Relaxed surfaces of YCoNi (Imma)

Miller indices refer to the conventional cell with roughly a = 5.0 Å, b = 5.1 Å, c = 7.2 Å. A slab's termination, or an adsorbate's site, needn't be the most stable one. Unless it was free, the lattice is the bulk crystal's, which may come from another functional.

A (100) slab (16 Co, 16 Ni and 16 Y atoms), relaxed in r2SCAN:
48
Lattice="8.8703 0 0 -3.0863 8.5059 0 0 0 25.0524" pbc="T T F"
Co 0.814 4.167 7.885
Co 4.97 4.339 7.885
Y 4.035 1.699 8.602
Y 7.385 2.55 8.59
Y -1.601 5.956 8.59
Y 1.749 6.807 8.602
Ni 2.892 4.253 9.043
Ni 1.362 2.138 9.11
Ni 4.422 6.368 9.11
Ni 0 0 9.151
Co 6.634 0.036 10.082
Co 5.187 4.191 10.133
Co 0.597 4.315 10.133
Co -0.85 8.47 10.082
Ni 4.435 0 11.115
Ni 5.877 2.105 11.142
Ni -0.093 6.401 11.142
Ni -1.543 4.253 11.193
Y -0.061 1.587 11.349
Y 5.845 6.919 11.349
Y 2.875 2.69 11.392
Y 2.909 5.816 11.392
Co 2.225 0.026 12.508
Co 5.102 4.227 12.543
Co 0.682 4.279 12.543
Co 3.559 8.48 12.508
Y 4.452 1.563 13.66
Y 7.388 2.666 13.703
Y -1.604 5.84 13.703
Y 1.332 6.943 13.66
Ni 0 0 13.859
Ni 1.45 2.148 13.91
Ni 2.892 4.253 13.936
Ni 4.334 6.358 13.91
Co 2.14 0.062 14.919
Co 3.644 8.444 14.919
Co 0.693 4.217 14.97
Co 5.091 4.289 14.97
Ni 5.965 2.114 15.941
Ni -1.543 4.253 15.9
Ni -0.181 6.392 15.941
Ni 4.435 0 16.009
Y 3.292 2.555 16.45
Y 2.492 5.951 16.45
Y -0.057 1.703 16.462
Y 5.841 6.803 16.462
Co 6.513 0.086 17.167
Co -0.729 8.42 17.167

A (100) slab with CO added as an adsorbate (1 C, 16 Co, 16 Ni, 1 O and 16 Y atoms, net moment 0.2 μB), relaxed in r2SCAN with the first 26 atoms held:
50
Lattice="8.8703 0 0 -3.0863 8.5059 0 0 0 25.0524" pbc="T T F"
Co 0.814 4.167 6.635
Co 4.97 4.339 6.635
Y 7.385 2.55 7.34
Y -1.601 5.956 7.34
Y 4.035 1.699 7.352
Y 1.749 6.807 7.352
Ni 2.892 4.253 7.793
Ni 0 0 7.901
Ni 1.362 2.138 7.86
Ni 4.422 6.368 7.86
Co 6.634 0.036 8.832
Co -0.85 8.47 8.832
Co 5.187 4.191 8.883
Co 0.597 4.315 8.883
Ni 4.435 0 9.865
Ni 5.877 2.105 9.892
Ni -1.543 4.253 9.943
Ni -0.093 6.401 9.892
Y -0.061 1.587 10.099
Y 2.875 2.69 10.142
Y 2.909 5.816 10.142
Y 5.845 6.919 10.099
Co 2.225 0.026 11.258
Co 5.102 4.227 11.293
Co 0.682 4.279 11.293
Co 3.559 8.48 11.258
Y 4.442 1.561 12.449
Y 7.399 2.652 12.504
Y -1.579 5.838 12.489
Y 1.358 6.926 12.471
Ni -0.004 0.014 12.606
Ni 1.455 2.16 12.651
Ni 2.915 4.238 12.662
Ni 4.339 6.371 12.658
Co 0.69 4.285 13.575
Co 2.12 0.081 13.695
Co 5.08 4.32 13.744
Co 3.627 8.484 13.692
Ni 5.933 2.154 14.736
Ni 4.404 0.026 14.804
Ni 7.301 4.245 14.823
Ni -0.152 6.376 14.904
Y 3.168 2.644 15.225
Y 5.805 6.944 15.165
Y -0.078 1.923 15.422
C 0.24 4.57 15.361
Y 2.467 5.975 15.38
Co 6.49 0.128 15.935
Co -0.763 8.474 15.942
O 1.315 3.918 16.054
